Relaxed crystal structures

KLiO (Cmce), relaxed in r2SCAN:
{"group": "Cmce", "cell": {"a": 8.619, "b": 6.57, "c": 6.735}, "sites": [["K", "8e", 0.25, 0.9581, 0.25], ["Li", "8f", 0, 0.1743, 0.9027], ["O", "8f", 0, 0.1668, 0.1705]]}

KLi3O2 (C2/m), relaxed in r2SCAN:
{"group": "C2/m", "cell": {"a": 11.687, "b": 3.298, "c": 7.723, "beta": 114.67}, "sites": [["K", "4i", 0.8667, 0, 0.4229], ["Li", "4i", 0.9842, 0, 0.151], ["Li", "4i", 0.6196, 0, 0.1702], ["Li", "4i", 0.3277, 0, 0.0745], ["O", "4i", 0.8326, 0, 0.9057], ["O", "4i", 0.4999, 0, 0.2718]]}

KLi5O3 (P4/nmm), relaxed in r2SCAN:
{"group": "P4/nmm", "origin": 2, "cell": {"a": 3.305, "c": 16.106}, "sites": [["Li", "2a", 0.75, 0.25, 0], ["Li", "4f", 0.75, 0.25, 0.1414], ["Li", "4f", 0.75, 0.25, 0.282], ["O", "2c", 0.25, 0.25, 0.0707], ["O", "2c", 0.25, 0.25, 0.7878], ["O", "2c", 0.25, 0.25, 0.3504], ["K", "2c", 0.25, 0.25, 0.5772]]}

KNaLi4O3 (I4mm), relaxed in r2SCAN:
{"group": "I4mm", "cell": {"a": 3.328, "c": 17.239}, "sites": [["K", "2a", 0, 0, 0.204], ["Na", "2a", 0, 0, 0.8334], ["Li", "4b", 0, 0.5, 0.0711], ["Li", "4b", 0, 0.5, 0.9408], ["O", "2a", 0, 0, 0.0008], ["O", "2a", 0, 0, 0.6304], ["O", "2a", 0, 0, 0.3723]]}

K2Li4O3 (I4/mmm), relaxed in r2SCAN:
{"group": "I4/mmm", "cell": {"a": 3.397, "c": 17.833}, "sites": [["K", "4e", 0, 0, 0.1864], ["Li", "8g", 0, 0.5, 0.0627], ["O", "2a", 0, 0, 0], ["O", "4e", 0, 0, 0.3764]]}

K4Li6O5 (I4/mmm), relaxed in r2SCAN:
{"group": "I4/mmm", "cell": {"a": 3.451, "c": 30.344}, "sites": [["K", "4e", 0, 0, 0.1084], ["K", "4e", 0, 0, 0.3205], ["Li", "8g", 0, 0.5, 0.0367], ["Li", "4d", 0, 0.5, 0.25], ["O", "2a", 0, 0, 0], ["O", "4e", 0, 0, 0.4278], ["O", "4e", 0, 0, 0.2156]]}

KLiY2O4 (R3m), relaxed in r2SCAN:
{"group": "R3m", "cell": {"a": 3.431, "c": 34.58}, "sites": [["K", "3a", 0, 0, 0], ["Li", "3a", 0, 0, 0.8285], ["Y", "3a", 0, 0, 0.425], ["Y", "3a", 0, 0, 0.5782], ["O", "3a", 0, 0, 0.7264], ["O", "3a", 0, 0, 0.2802], ["O", "3a", 0, 0, 0.1269], ["O", "3a", 0, 0, 0.8807]]}

KLiY2O4 (R-3m), relaxed in r2SCAN:
{"group": "R-3m", "cell": {"a": 3.407, "c": 33.593}, "sites": [["K", "3a", 0, 0, 0], ["Li", "3b", 0, 0, 0.5], ["Y", "6c", 0, 0, 0.7595], ["O", "6c", 0, 0, 0.3913], ["O", "6c", 0, 0, 0.1274]]}

KLiY2O4 (P2/m), relaxed in r2SCAN:
{"group": "P2/m", "cell": {"a": 5.989, "b": 3.4, "c": 11.581, "beta": 98.7}, "sites": [["K", "1c", 0, 0, 0.5], ["K", "1h", 0.5, 0.5, 0.5], ["Li", "2m", 0.2149, 0, 0.0287], ["Y", "2m", 0.5865, 0, 0.2247], ["Y", "2n", 0.0866, 0.5, 0.232], ["O", "2m", 0.9032, 0, 0.1294], ["O", "2n", 0.3737, 0.5, 0.1269], ["O", "2m", 0.288, 0, 0.3318], ["O", "2n", 0.7776, 0.5, 0.3281]]}
